Relaxed structures: Im-3m Ta(110) on I4/mcm Ta2Ni(211)

10 cells of Ta(110) on 2 of Ta2Ni(211), with [1-1-2] along [01-1]; the film is strained by +5.0% and −4.8% in the plane and −0.2% along its normal. The learned potential PET-MAD placed the film on the substrate, for up to three pairs of terminations. DFT then relaxed up to 6 Å on each side of the interface, with the rest of the substrate held and the rest of the film rigid, and the same atoms of each slab alone.

The interface (Ni20Ta90), relaxed in r2SCAN+rVV10:
110
Lattice="-1.473 7.6941 0 -9.9698 0 0 0 0 35.84" pbc="T T F"
Ni -5.793 1.242 7.06
Ni -0.808 1.242 7.06
Ta -8.336 4.657 7.433
Ta -3.351 4.657 7.433
Ta -11.044 6.683 7.706
Ta -6.059 6.683 7.706
Ta -8.337 1.677 7.764
Ta -3.352 1.677 7.764
Ta -5.911 3.6 8.086
Ta -0.926 3.6 8.086
Ni -8.566 7.12 8.092
Ni -3.581 7.12 8.092
Ni -9.66 5.392 9.424
Ni -4.675 5.392 9.424
Ta -5.78 1.193 9.601
Ta -0.796 1.193 9.601
Ta -8.339 3.164 9.976
Ta -3.354 3.164 9.976
Ta -7.194 5.835 10.048
Ta -2.209 5.835 10.048
Ta -8.327 0.111 10.371
Ta -3.342 0.111 10.371
Ni -5.856 3.628 10.609
Ni -0.871 3.628 10.609
Ni -7.034 1.878 11.796
Ni -2.05 1.878 11.796
Ta -9.578 5.411 12.001
Ta -4.593 5.411 12.001
Ta -7.194 7.385 12.327
Ta -2.21 7.385 12.327
Ta -9.536 2.331 12.437
Ta -4.551 2.331 12.437
Ta -2.155 4.314 12.746
Ta -7.146 4.316 12.755
Ni -8.206 0.145 12.982
Ni -3.241 0.144 12.98
Ni -10.839 6.102 14.186
Ni -5.88 6.097 14.202
Ta -1.954 1.928 14.39
Ta -6.956 1.956 14.444
Ta -9.509 3.884 14.73
Ta -4.536 3.879 14.722
Ta -3.381 6.557 14.794
Ta -8.377 6.586 14.857
Ta -9.481 0.841 15.152
Ta -4.523 0.854 15.174
Ni -2.014 4.333 15.31
Ni -7.042 4.355 15.354
Ni -3.147 2.607 16.621
Ni -8.188 2.587 16.761
Ta -10.769 6.121 16.829
Ta -5.852 6.241 16.809
Ta -1.996 0.187 17.114
Ta -6.879 0.467 17.198
Ta -0.767 2.956 17.166
Ta -5.658 3.311 17.236
Ta -3.29 5.005 17.308
Ta -8.393 5.039 17.387
Ni -9.541 0.734 17.736
Ni -4.39 1.114 17.769
Ta -3.532 3.252 19.543
Ta -10.584 4.349 19.535
Ta -4.833 5.58 19.516
Ta -1.922 1.204 19.595
Ta -9.06 2.033 19.644
Ta -6.311 2.344 19.649
Ta -2.138 6.563 19.583
Ta -9.299 7.07 19.6
Ta -4.979 0.012 19.718
Ta -7.558 4.801 19.853
Ta -1.317 2.62 21.917
Ta -2.789 4.89 21.944
Ta -4.171 7.212 21.902
Ta -9.857 0.314 21.951
Ta -7.011 1.005 21.958
Ta -4.155 1.776 21.962
Ta -8.461 3.327 22.032
Ta -5.566 4.052 21.968
Ta -9.915 5.665 21.961
Ta -7.029 6.391 22.03
Ta -4.864 0.264 24.277
Ta -2.021 1.034 24.277
Ta -9.147 1.803 24.277
Ta -6.303 2.573 24.277
Ta -3.46 3.342 24.277
Ta -10.586 4.111 24.277
Ta -7.742 4.881 24.277
Ta -4.899 5.65 24.277
Ta -2.055 6.42 24.277
Ta -9.181 7.189 24.277
Ta -9.85 0.263 26.631
Ta -7.006 1.033 26.631
Ta -4.162 1.802 26.631
Ta -1.319 2.571 26.631
Ta -8.445 3.341 26.631
Ta -5.601 4.11 26.631
Ta -2.758 4.88 26.631
Ta -9.884 5.649 26.631
Ta -7.04 6.419 26.631
Ta -4.197 7.188 26.631
Ta -4.865 0.261 28.827
Ta -2.021 1.03 28.827
Ta -9.147 1.8 28.827
Ta -6.304 2.569 28.827
Ta -3.46 3.338 28.827
Ta -10.586 4.108 28.827
Ta -7.743 4.877 28.827
Ta -4.899 5.647 28.827
Ta -2.055 6.416 28.827
Ta -9.182 7.186 28.827

The strained slab of Im-3m Ta(110) alone (Ta50), relaxed in r2SCAN+rVV10:
50
Lattice="-1.473 7.6941 0 -9.9698 0 0 0 0 22.4" pbc="T T F"
Ta -4.823 0.281 6.648
Ta -1.979 1.051 6.648
Ta -9.106 1.82 6.648
Ta -6.262 2.589 6.648
Ta -3.418 3.359 6.648
Ta -10.544 4.128 6.648
Ta -7.701 4.898 6.648
Ta -4.857 5.667 6.648
Ta -2.014 6.436 6.648
Ta -9.14 7.206 6.648
Ta -9.808 0.281 8.877
Ta -6.964 1.051 8.877
Ta -4.12 1.82 8.877
Ta -1.277 2.589 8.877
Ta -8.403 3.359 8.877
Ta -5.559 4.128 8.877
Ta -2.716 4.898 8.877
Ta -9.842 5.667 8.877
Ta -6.998 6.436 8.877
Ta -4.155 7.206 8.877
Ta -4.823 0.281 11.199
Ta -1.979 1.051 11.199
Ta -9.106 1.82 11.199
Ta -6.262 2.59 11.199
Ta -3.418 3.359 11.199
Ta -10.545 4.128 11.199
Ta -7.701 4.898 11.199
Ta -4.857 5.667 11.199
Ta -2.014 6.437 11.199
Ta -9.14 7.206 11.199
Ta -9.809 0.28 13.553
Ta -6.965 1.05 13.553
Ta -4.121 1.819 13.553
Ta -1.278 2.588 13.553
Ta -8.404 3.358 13.553
Ta -5.56 4.127 13.553
Ta -2.716 4.897 13.553
Ta -9.843 5.666 13.553
Ta -6.999 6.436 13.553
Ta -4.155 7.205 13.553
Ta -4.824 0.278 15.749
Ta -1.98 1.047 15.749
Ta -9.106 1.817 15.749
Ta -6.263 2.586 15.749
Ta -3.419 3.355 15.749
Ta -10.545 4.125 15.749
Ta -7.702 4.894 15.749
Ta -4.858 5.664 15.749
Ta -2.014 6.433 15.749
Ta -9.14 7.202 15.749

The interface (Ni20Ta90), relaxed in r2SCAN+rVV10:
110
Lattice="-1.473 7.6941 0 -9.9698 0 0 0 0 35.84" pbc="T T F"
Ni -9.591 3.027 6.673
Ni -4.606 3.027 6.673
Ni -5.794 1.19 7.633
Ni -0.809 1.19 7.633
Ta -8.362 4.68 8.042
Ta -3.377 4.68 8.042
Ta -8.292 1.68 8.307
Ta -3.307 1.68 8.307
Ta -11.035 6.703 8.314
Ta -6.05 6.703 8.314
Ta -5.959 3.592 8.676
Ta -0.974 3.592 8.676
Ni -8.551 7.125 8.701
Ni -3.566 7.125 8.701
Ni -9.674 5.39 10.021
Ni -4.689 5.39 10.021
Ta -5.766 1.193 10.228
Ta -0.781 1.193 10.228
Ta -8.344 3.16 10.58
Ta -3.359 3.16 10.58
Ta -7.201 5.834 10.667
Ta -2.216 5.834 10.667
Ta -8.319 0.107 10.977
Ta -3.334 0.107 10.977
Ni -5.859 3.633 11.221
Ni -0.874 3.633 11.221
Ni -7.043 1.881 12.393
Ni -2.058 1.881 12.393
Ta -9.578 5.411 12.611
Ta -4.593 5.411 12.611
Ta -7.176 7.395 12.938
Ta -2.208 7.381 12.937
Ta -9.549 2.316 13.051
Ta -4.544 2.324 13.089
Ta -7.149 4.301 13.344
Ta -2.16 4.293 13.364
Ni -8.217 0.15 13.588
Ni -3.237 0.153 13.61
Ni -10.852 6.112 14.808
Ni -5.874 6.087 14.793
Ta -6.905 1.939 15.005
Ta -1.98 1.91 15.05
Ta -9.524 3.909 15.28
Ta -4.497 3.847 15.365
Ta -8.377 6.573 15.407
Ta -3.394 6.56 15.401
Ta -9.473 0.865 15.771
Ta -4.512 0.819 15.934
Ni -7.039 4.329 15.902
Ni -2 4.336 15.943
Ni -8.213 2.567 17.234
Ta -5.884 6.145 17.376
Ni -3.219 2.464 17.515
Ta -10.738 6.328 17.501
Ta -1.96 0.167 17.731
Ta -6.859 0.519 17.671
Ta -0.782 2.936 17.673
Ta -5.654 3.26 17.795
Ta -8.471 4.921 17.893
Ta -3.226 5.024 17.907
Ta -4.628 0.604 19.428
Ta -9.139 1.807 19.739
Ta -10.51 4.375 20.021
Ta -4.756 5.978 20.009
Ta -1.921 1.39 20.068
Ta -6.452 2.456 20.133
Ta -3.559 3.512 20.135
Ta -2.071 6.657 20.119
Ta -9.171 7.14 20.064
Ta -7.401 5.039 20.215
Ta -4.157 1.96 22.34
Ta -9.814 0.47 22.38
Ta -7.021 1.165 22.402
Ta -1.263 2.794 22.363
Ta -8.416 3.474 22.377
Ta -5.574 4.28 22.408
Ta -2.758 5.075 22.422
Ta -9.86 5.814 22.395
Ta -6.947 6.671 22.359
Ta -4.12 7.421 22.398
Ta -4.839 0.452 24.695
Ta -1.995 1.222 24.695
Ta -9.121 1.991 24.695
Ta -6.277 2.76 24.695
Ta -3.434 3.53 24.695
Ta -10.56 4.299 24.695
Ta -7.716 5.069 24.695
Ta -4.873 5.838 24.695
Ta -2.029 6.607 24.695
Ta -9.155 7.377 24.695
Ta -9.824 0.451 27.049
Ta -6.98 1.22 27.049
Ta -4.137 1.99 27.049
Ta -1.293 2.759 27.049
Ta -8.419 3.529 27.049
Ta -5.576 4.298 27.049
Ta -2.732 5.068 27.049
Ta -9.858 5.837 27.049
Ta -7.014 6.606 27.049
Ta -4.171 7.376 27.049
Ta -4.839 0.449 29.245
Ta -1.996 1.218 29.245
Ta -9.122 1.987 29.245
Ta -6.278 2.757 29.245
Ta -3.434 3.526 29.245
Ta -10.561 4.296 29.245
Ta -7.717 5.065 29.245
Ta -4.873 5.835 29.245
Ta -2.03 6.604 29.245
Ta -9.156 7.373 29.245

The interface (Ni20Ta90), relaxed in r2SCAN+rVV10:
110
Lattice="-1.473 7.6941 0 -9.9698 0 0 0 0 35.84" pbc="T T F"
Ta -8.346 4.653 7.127
Ta -3.361 4.653 7.127
Ta -11.069 6.725 7.415
Ta -6.084 6.725 7.415
Ta -8.257 1.674 7.471
Ta -3.272 1.674 7.471
Ta -5.924 3.61 7.746
Ta -0.939 3.61 7.746
Ni -8.564 7.118 7.798
Ni -3.579 7.118 7.798
Ni -9.674 5.386 9.113
Ni -4.689 5.386 9.113
Ta -5.757 1.218 9.193
Ta -0.772 1.218 9.193
Ta -8.336 3.167 9.646
Ta -3.351 3.167 9.646
Ta -7.19 5.831 9.727
Ta -2.205 5.831 9.727
Ta -8.328 0.114 10.048
Ta -3.343 0.114 10.048
Ni -5.852 3.63 10.275
Ni -0.867 3.63 10.275
Ni -7.026 1.874 11.447
Ni -2.041 1.874 11.447
Ta -9.566 5.424 11.697
Ta -4.581 5.424 11.697
Ta -7.194 7.385 11.992
Ta -2.21 7.385 11.992
Ta -9.536 2.331 12.102
Ta -4.551 2.331 12.102
Ta -7.152 4.304 12.428
Ta -2.167 4.304 12.428
Ni -8.214 0.14 12.646
Ni -3.229 0.14 12.646
Ni -10.863 6.097 13.825
Ni -5.886 6.092 13.831
Ta -6.949 1.941 14.064
Ta -1.96 1.922 14.085
Ta -9.518 3.899 14.413
Ta -4.544 3.865 14.425
Ta -3.382 6.549 14.478
Ta -8.383 6.581 14.519
Ta -4.512 0.846 14.832
Ta -9.497 0.865 14.858
Ni -2.062 4.328 15.009
Ni -7.045 4.349 15.054
Ta -10.797 6.145 16.343
Ta -5.761 6.151 16.343
Ni -8.205 2.608 16.352
Ni -3.137 2.587 16.384
Ta -6.949 0.593 16.724
Ta -1.884 0.278 16.825
Ta -0.777 3.103 16.889
Ta -5.529 3.156 16.921
Ta -3.302 5.108 17.104
Ta -8.316 4.828 17.205
Ni -4.232 0.854 17.453
Ni -9.469 0.904 17.572
Ni -7.213 6.91 18.265
Ni -9.671 6.593 18.382
Ta -2.031 1.701 19.332
Ta -4.879 6.419 19.276
Ta -9.192 2.698 19.428
Ta -10.835 4.668 19.404
Ta -2.083 7.104 19.423
Ta -6.438 3.378 19.528
Ta -3.62 3.934 19.542
Ta -4.902 1.15 19.721
Ta -7.697 0.599 19.841
Ta -7.926 5.543 19.988
Ta -2.773 0.246 21.771
Ta -9.944 1.03 21.804
Ta -5.645 4.924 21.849
Ta -2.84 5.609 21.828
Ta -10.032 6.399 21.85
Ta -4.207 2.601 21.934
Ta -1.438 3.288 21.86
Ta -7.039 1.883 21.998
Ta -8.614 4.051 21.998
Ta -7.104 7.233 21.963
Ta -7.806 0.273 24.206
Ta -4.963 1.043 24.206
Ta -2.119 1.812 24.206
Ta -9.245 2.582 24.206
Ta -6.402 3.351 24.206
Ta -3.558 4.12 24.206
Ta -10.684 4.89 24.206
Ta -7.84 5.659 24.206
Ta -4.997 6.429 24.206
Ta -2.153 7.198 24.206
Ta -2.822 0.272 26.56
Ta -9.948 1.042 26.56
Ta -7.104 1.811 26.56
Ta -4.261 2.58 26.56
Ta -1.417 3.35 26.56
Ta -8.543 4.119 26.56
Ta -5.7 4.889 26.56
Ta -2.856 5.658 26.56
Ta -9.982 6.428 26.56
Ta -7.139 7.197 26.56
Ta -7.807 0.27 28.756
Ta -4.963 1.039 28.756
Ta -2.12 1.809 28.756
Ta -9.246 2.578 28.756
Ta -6.402 3.347 28.756
Ta -3.559 4.117 28.756
Ta -10.685 4.886 28.756
Ta -7.841 5.656 28.756
Ta -4.997 6.425 28.756
Ta -2.154 7.195 28.756
